Relaxed surfaces of Zr2PbN (P63/mmc)

Miller indices refer to the conventional cell with roughly a = 3.4 Å, c = 14.8 Å. A slab's termination, or an adsorbate's site, needn't be the most stable one. Unless it was free, the lattice is the bulk crystal's, which may come from another functional.

A (0001) slab (2 N, 2 Pb and 4 Zr atoms), relaxed in r2SCAN with the first 3 atoms held:
8
Lattice="3.3443 0 0 -1.6722 2.8963 0 0 0 27.3131" pbc="T T F"
Pb 0 1.931 12.42
Zr 1.672 0.965 14.893
N 0 0 16.117
Zr 0 1.931 7.53
N 0 0 8.711
Zr 1.672 0.965 9.939
Zr 0 1.931 17.317
Pb 1.672 0.965 19.997

A (10-10) slab (8 N, 8 Pb and 16 Zr atoms), relaxed in r2SCAN with the first 16 atoms held:
32
Lattice="3.3443 0 0 0 14.7854 0 0 0 27.5504" pbc="T T F"
Zr 1.672 1.224 11.362
Zr 1.672 6.169 11.362
Pb 1.672 11.089 11.362
N 0 0 12.327
N 0 7.393 12.327
Pb 1.672 3.696 13.293
Zr 1.672 8.617 13.293
Zr 1.672 13.561 13.293
Zr 0 1.224 14.258
Zr 0 6.169 14.258
Pb 0 11.089 14.258
N 1.672 0 15.223
N 1.672 7.393 15.223
Pb 0 3.696 16.189
Zr 0 8.617 16.189
Zr 0 13.561 16.189
Pb 1.672 3.696 7.462
Zr 0 1.207 8.678
Zr 0 6.185 8.678
N 1.672 7.479 9.419
N 1.672 14.699 9.419
Pb 0 3.696 10.367
Zr 0 8.592 10.436
Zr 0 13.586 10.436
Zr 1.672 1.199 17.115
Zr 1.672 6.194 17.115
Pb 1.672 11.089 17.183
N 0 0.086 18.132
N 0 7.306 18.132
Zr 1.672 8.6 18.872
Zr 1.672 13.578 18.872
Pb 0 11.089 20.089

A (10-11) slab (8 N, 8 Pb and 16 Zr atoms), relaxed in r2SCAN with the first 13 atoms held:
32
Lattice="3.3443 0 0 1.6722 15.0664 0 0 0 27.3148" pbc="T T F"
N 3.344 6.141 11.525
Pb 1.672 2.328 11.762
Zr 1.672 14.783 12.234
Zr 1.672 7.157 12.708
N 3.344 13.396 12.946
Zr 3.344 4.569 13.184
Zr 1.672 12.009 13.658
Pb 3.344 9.398 14.13
N 1.672 5.585 14.367
Pb 3.344 1.772 14.604
Zr 3.344 14.226 15.076
Zr 3.344 6.6 15.55
N 1.672 12.839 15.788
Zr 3.344 5.547 7.828
Pb 3.344 2.689 8.361
N 1.672 6.66 8.721
Zr 1.672 0.253 9.612
Zr 3.344 7.616 9.906
N 1.672 13.932 10.061
Zr 1.672 4.989 10.377
Zr 3.344 12.627 10.836
Pb 1.672 10.019 10.92
Zr 1.672 4.027 16.114
Zr 3.344 11.434 16.445
Pb 1.672 8.826 17.001
N 3.344 4.999 17.244
Pb 1.672 1.242 17.686
Zr 1.672 13.627 17.878
Zr 1.672 6.094 18.222
N 3.344 12.32 18.632
Zr 1.672 10.924 19.12
Pb 3.344 8.285 19.885

A (10-12) slab (8 N, 8 Pb and 16 Zr atoms), relaxed in r2SCAN:
32
Lattice="3.3443 0 0 0 15.8796 0 0 0 25.7808" pbc="T T F"
Pb 0 1.923 7.82
Zr 0 4.831 7.753
Zr 1.672 15.205 8.691
N 1.672 5.759 8.827
N 0 13.761 8.908
Pb 0 9.64 8.98
Zr 1.672 12.325 9.395
Zr 0 6.551 10.106
Zr 1.672 3.877 10.206
Pb 1.672 1.031 11.093
Zr 0 14.245 11.223
N 0 4.752 11.542
N 1.672 12.706 11.587
Pb 1.672 8.585 11.804
Zr 0 11.202 11.983
Zr 0 2.94 12.915
Zr 1.672 5.545 12.866
Zr 1.672 13.162 13.798
Pb 0 15.778 13.977
N 1.672 3.732 14.239
N 0 11.658 14.193
Zr 1.672 10.119 14.558
Pb 0 7.453 14.688
Zr 0 4.607 15.575
Zr 1.672 1.933 15.675
Zr 0 12.038 16.385
Pb 1.672 14.724 16.801
N 1.672 10.603 16.873
N 0 2.725 16.953
Zr 0 9.159 17.089
Zr 1.672 3.653 18.028
Pb 1.672 6.561 17.961

A (0001) slab (8 N, 8 Pb and 16 Zr atoms), relaxed in r2SCAN:
32
Lattice="3.3443 0 0 0 11.585 0 0 0 29.7854" pbc="T T F"
Pb 0 7.629 7.416
Pb 1.672 10.636 7.397
Zr 1.672 0.962 9.981
Zr 0 3.877 9.977
Zr 1.672 6.767 10.008
Zr 0 9.658 10.03
N 0 0.026 11.185
N 1.672 2.94 11.167
N 0 5.767 11.192
N 1.672 8.666 11.194
Zr 0 1.949 12.396
Zr 1.672 4.835 12.419
Zr 0 7.717 12.436
Zr 1.672 10.625 12.431
Pb 1.672 0.971 14.874
Pb 0 3.862 14.895
Pb 1.672 6.764 14.911
Pb 0 9.654 14.89
Zr 0 1.924 17.35
Zr 1.672 4.833 17.354
Zr 0 7.742 17.389
Zr 1.672 10.628 17.366
N 1.672 2.874 18.591
N 0 5.819 18.6
N 1.672 8.732 18.618
N 0 11.56 18.594
Zr 1.672 0.974 19.778
Zr 0 3.866 19.756
Zr 1.672 6.754 19.804
Zr 0 9.669 19.808
Pb 0 1.837 22.37
Pb 1.672 4.843 22.389
